Relaxed structures: Fd-3m MgAl2O4(100) on F-43m GaP(100)

1 cell of MgAl2O4(100) on 2 of GaP(100), with [01-1] along [001]; the film is strained by −4.7% and −4.7% in the plane and +5.0% along its normal. The learned potential PET-MAD placed the film on the substrate, for up to three pairs of terminations. DFT then relaxed up to 6 Å on each side of the interface, with the rest of the substrate held and the rest of the film rigid, and the same atoms of each slab alone.

The interface (18 Al, 14 Ga, 9 Mg, 36 O and 14 P atoms), relaxed in r2SCAN+rVV10:
91
Lattice="3.8427 3.8427 0 -3.8427 3.8427 0 0 0 51.2" pbc="T T F"
Ga 1.922 1.923 6.55
P -1.916 3.591 6.68
P 1.925 4.096 6.68
Ga -3.838 3.842 8.127
Ga 0.003 3.841 8.128
P 0.007 1.92 9.512
P -0.002 5.763 9.511
Ga -1.92 1.922 10.859
Ga -1.917 5.763 10.867
P -1.921 3.843 12.22
P 1.921 3.843 12.22
Ga 0 0 13.579
Ga 0 3.843 13.579
P 0 1.921 14.937
P 0 5.764 14.937
Ga -1.921 1.921 16.296
Ga 1.921 1.921 16.296
P -1.921 3.843 17.654
P 1.921 3.843 17.654
Ga -0.009 0.009 19.029
Ga 0.007 3.834 18.998
P -0.012 1.946 20.389
P 0.015 5.741 20.358
Ga -1.902 5.632 21.698
Ga -1.944 1.972 21.772
P 2.035 3.764 23.022
P -2.229 3.877 23.206
Ga -0.092 3.713 23.9
O -0.264 2.165 25.003
Al 2.259 4.894 25.067
O 0.517 4.832 25.348
Mg 1.193 1.579 26.149
O 2.453 4.877 26.986
Al 0.53 4.875 27.177
O 0.769 6.709 27.155
Al -1.321 2.871 27.428
O -1.298 4.751 27.4
O 0.532 2.941 27.466
Mg 3.448 3.829 28.294
O 0.513 4.765 29.194
O -1.243 2.97 29.274
Al 0.612 2.912 29.388
Al -1.335 4.833 29.399
O 0.65 1.042 29.556
O 2.449 2.84 29.576
Mg 1.528 5.773 30.456
O 0.657 2.838 31.347
O -1.399 4.9 31.347
Al 0.59 0.987 31.515
Al 2.511 2.908 31.516
O 2.578 4.76 31.686
O 0.524 6.822 31.686
Mg -0.372 3.868 32.573
O 0.518 0.919 33.462
O 2.58 2.975 33.463
Al 2.509 4.828 33.632
Al 0.589 6.75 33.632
O -1.403 2.841 33.801
O 0.658 4.896 33.8
Mg 1.548 1.946 34.69
O 2.444 4.9 35.578
O 0.657 6.681 35.577
Al -1.332 2.908 35.747
Al 0.59 4.83 35.746
O 0.524 2.979 35.916
O -1.265 4.76 35.916
Mg 3.47 3.868 36.804
O -1.262 2.975 37.694
O 0.519 4.762 37.693
Al 0.589 2.907 37.862
Al -1.333 4.828 37.863
O 0.658 1.053 38.031
O 2.44 2.841 38.031
Mg 1.505 5.824 38.917
O 0.65 2.839 39.808
O -1.395 4.892 39.814
Al 0.612 0.98 39.948
Al 2.51 2.91 39.982
O 2.612 4.813 40.093
O 0.508 6.858 40.169
Mg -0.48 3.766 41.072
O 2.481 3.017 41.844
Al 2.472 4.902 41.91
O 0.442 0.934 42.176
O 0.67 4.798 42.239
O -1.569 2.798 42.339
Al 0.447 6.748 42.308
Mg 1.567 2.15 43.38
Al 0.276 4.622 43.993
O -0.321 6.207 44.033
O 0.644 3.171 44.659

The strained slab of Fd-3m MgAl2O4(100) alone (18 Al, 9 Mg and 36 O atoms), relaxed in r2SCAN+rVV10:
63
Lattice="3.8427 3.8427 0 -3.8427 3.8427 0 0 0 33.6" pbc="T T F"
O 0.298 1.05 6.821
O 1.102 3.934 7.45
Al 2.683 4.534 7.465
Mg 1.33 1.964 8.088
O 0.687 6.509 9.14
Al 0.573 4.684 9.169
O 2.524 4.907 9.236
O -1.299 4.681 9.314
Al -1.42 2.866 9.572
O 0.467 2.876 9.638
Mg 3.56 3.76 10.399
O 0.469 4.744 11.314
O -1.327 3.003 11.392
Al 0.575 2.906 11.501
Al -1.339 4.85 11.533
O 0.643 1.045 11.676
O 2.436 2.846 11.668
Mg 1.499 5.743 12.568
O 0.644 2.837 13.46
O -1.411 4.899 13.46
Al 0.577 0.986 13.628
Al 2.498 2.907 13.629
O 2.565 4.758 13.799
O 0.511 6.821 13.799
Mg -0.385 3.866 14.686
O 0.506 0.918 15.575
O 2.567 2.973 15.576
Al 2.497 4.827 15.745
Al 0.576 6.748 15.744
O -1.416 2.839 15.914
O 0.645 4.894 15.913
Mg 1.536 1.945 16.803
O 2.432 4.899 17.691
O 0.644 6.68 17.69
Al -1.344 2.907 17.86
Al 0.577 4.829 17.859
O 0.511 2.978 18.029
O -1.277 4.758 18.029
Mg 3.458 3.866 18.916
O -1.275 2.973 19.807
O 0.506 4.761 19.805
Al 0.576 2.906 19.975
Al -1.346 4.827 19.976
O 0.645 1.052 20.144
O 2.427 2.839 20.144
Mg 1.493 5.823 21.03
O 0.637 2.838 21.921
O -1.408 4.891 21.927
Al 0.599 0.979 22.061
Al 2.498 2.909 22.095
O 2.599 4.812 22.206
O 0.495 6.857 22.282
Mg -0.493 3.765 23.185
O 2.469 3.016 23.957
Al 2.459 4.901 24.023
O 0.429 0.933 24.288
O 0.657 4.797 24.352
Al 0.434 6.747 24.421
O -1.581 2.796 24.452
Mg 1.554 2.149 25.493
Al 0.263 4.621 26.106
O -0.334 6.206 26.146
O 0.632 3.17 26.772

The interface (18 Al, 14 Ga, 9 Mg, 36 O and 14 P atoms), relaxed in r2SCAN+rVV10:
91
Lattice="3.8427 3.8427 0 -3.8427 3.8427 0 0 0 53.76" pbc="T T F"
P -1.919 3.831 7.243
Ga -3.376 3.841 8.936
Ga -0.467 3.842 8.941
P 0.002 1.92 10.218
P 0 5.765 10.219
Ga 1.923 1.947 11.599
Ga 1.922 5.737 11.597
P -1.922 3.842 12.941
P 1.921 3.842 12.968
Ga 0 0 14.307
Ga 0 3.843 14.307
P 0 1.921 15.666
P 0 5.764 15.666
Ga -1.921 1.921 17.024
Ga 1.921 1.921 17.024
P -1.921 3.843 18.383
P 1.921 3.843 18.383
Ga 0 0 19.741
Ga 0 3.843 19.741
P -0.017 1.918 21.085
P 0.009 5.766 21.109
Ga 1.9 1.949 22.424
Ga 1.933 5.712 22.483
P -1.911 3.86 23.712
P 1.908 3.795 23.912
Ga 0.093 0.121 25.154
Ga -0.093 3.849 25.21
P -0.274 1.964 26.484
O -0.479 5.19 26.523
O -2.683 3.394 26.689
Al -2.091 4.961 27.092
Mg 0.592 5.994 27.937
O -2.168 5.392 28.891
Al -0.271 1.517 29.066
O -0.061 3.304 29.128
O 1.741 5.228 29.33
O -0.316 7.292 29.25
Al 1.682 3.368 29.36
Mg -1.173 4.356 30.204
O -0.254 1.379 31.087
O 1.827 3.448 31.187
Al 1.739 5.322 31.296
Al -0.167 7.236 31.281
O -2.171 3.328 31.458
O -0.119 5.382 31.453
Mg 0.74 2.408 32.355
O 1.671 5.393 33.242
O -0.116 7.174 33.241
Al -2.105 3.401 33.411
Al -0.184 5.322 33.41
O -0.249 3.472 33.58
O -2.038 5.252 33.58
Mg 2.697 4.36 34.468
O -2.036 3.467 35.358
O -0.255 5.255 35.357
Al -0.185 3.4 35.526
Al -2.107 5.321 35.527
O -0.115 1.546 35.695
O 1.666 3.333 35.695
Mg 0.775 6.282 36.584
O -0.116 3.331 37.472
O -2.172 5.393 37.473
Al -0.184 1.48 37.641
Al 1.738 3.401 37.642
O 1.805 5.252 37.811
O -0.249 7.315 37.811
Mg -1.146 4.36 38.698
O -0.255 1.412 39.587
O 1.807 3.467 39.588
Al 1.736 5.321 39.757
Al -0.185 7.242 39.757
O -2.176 3.333 39.926
O -0.115 5.389 39.925
Mg 0.732 2.474 40.812
O 1.675 5.385 41.709
O -0.123 7.174 41.703
Al -0.162 5.316 41.843
Al -2.106 3.403 41.877
O -2.004 5.306 41.988
O -0.265 3.508 42.063
Mg 2.59 4.259 42.967
O -2.135 3.51 43.739
Al -2.144 5.395 43.805
O -0.103 1.448 44.133
O -0.331 5.27 44.07
O 1.501 3.29 44.233
Al -0.326 3.398 44.203
Mg 0.793 6.485 45.275
Al -0.497 1.272 45.888
O -1.095 2.857 45.928
O -0.129 7.507 46.553
